Relaxed crystal structures

Ca3NiN (Cmcm), relaxed in r2SCAN:
{"group": "Cmcm", "cell": {"a": 3.605, "b": 12.606, "c": 9.256}, "sites": [["Ni", "4c", 0, 0.2557, 0.25], ["N", "4a", 0, 0, 0], ["Ca", "4c", 0, 0.9291, 0.25], ["Ca", "8f", 0, 0.6258, 0.453]]}

CaLaNiN (Cmcm), relaxed in r2SCAN:
{"group": "Cmcm", "cell": {"a": 3.896, "b": 21.059, "c": 3.85}, "sites": [["Ca", "4c", 0, 0.0749, 0.25], ["La", "4c", 0, 0.3081, 0.25], ["Ni", "4c", 0, 0.4732, 0.25], ["N", "4c", 0, 0.196, 0.25]]}

CaLa3Ni2N2 (Amm2), relaxed in r2SCAN:
{"group": "Amm2", "cell": {"a": 3.845, "b": 3.849, "c": 21.718}, "sites": [["Ca", "2a", 0, 0, 0.0745], ["La", "2a", 0, 0, 0.3002], ["Ni", "2a", 0, 0, 0.4664], ["N", "2a", 0, 0, 0.1902], ["La", "2b", 0.5, 0, 0.9216], ["La", "2b", 0.5, 0, 0.6882], ["Ni", "2b", 0.5, 0, 0.5283], ["N", "2b", 0.5, 0, 0.8011]]}

CaLa4Ni2N3 (Amm2), relaxed in r2SCAN:
{"group": "Amm2", "cell": {"a": 3.815, "b": 3.807, "c": 27.191}, "sites": [["La", "2a", 0, 0, 0], ["N", "2b", 0.5, 0, 0.4997], ["N", "2a", 0, 0, 0.0935], ["La", "2b", 0.5, 0, 0.5921], ["Ca", "2a", 0, 0, 0.1846], ["Ni", "2b", 0.5, 0, 0.7236], ["Ni", "2b", 0.5, 0, 0.2729], ["N", "2a", 0, 0, 0.9024], ["La", "2b", 0.5, 0, 0.4077], ["La", "2a", 0, 0, 0.8093]]}

Ca2Ac3Ni2N3 (Cmmm), relaxed in r2SCAN:
{"group": "Cmmm", "cell": {"a": 3.941, "b": 26.785, "c": 3.981}, "sites": [["Ac", "2a", 0, 0, 0], ["N", "2c", 0.5, 0, 0.5], ["N", "4i", 0, 0.0991, 0], ["Ac", "4j", 0, 0.4, 0.5], ["Ca", "4i", 0, 0.1924, 0], ["Ni", "4j", 0, 0.2698, 0.5]]}
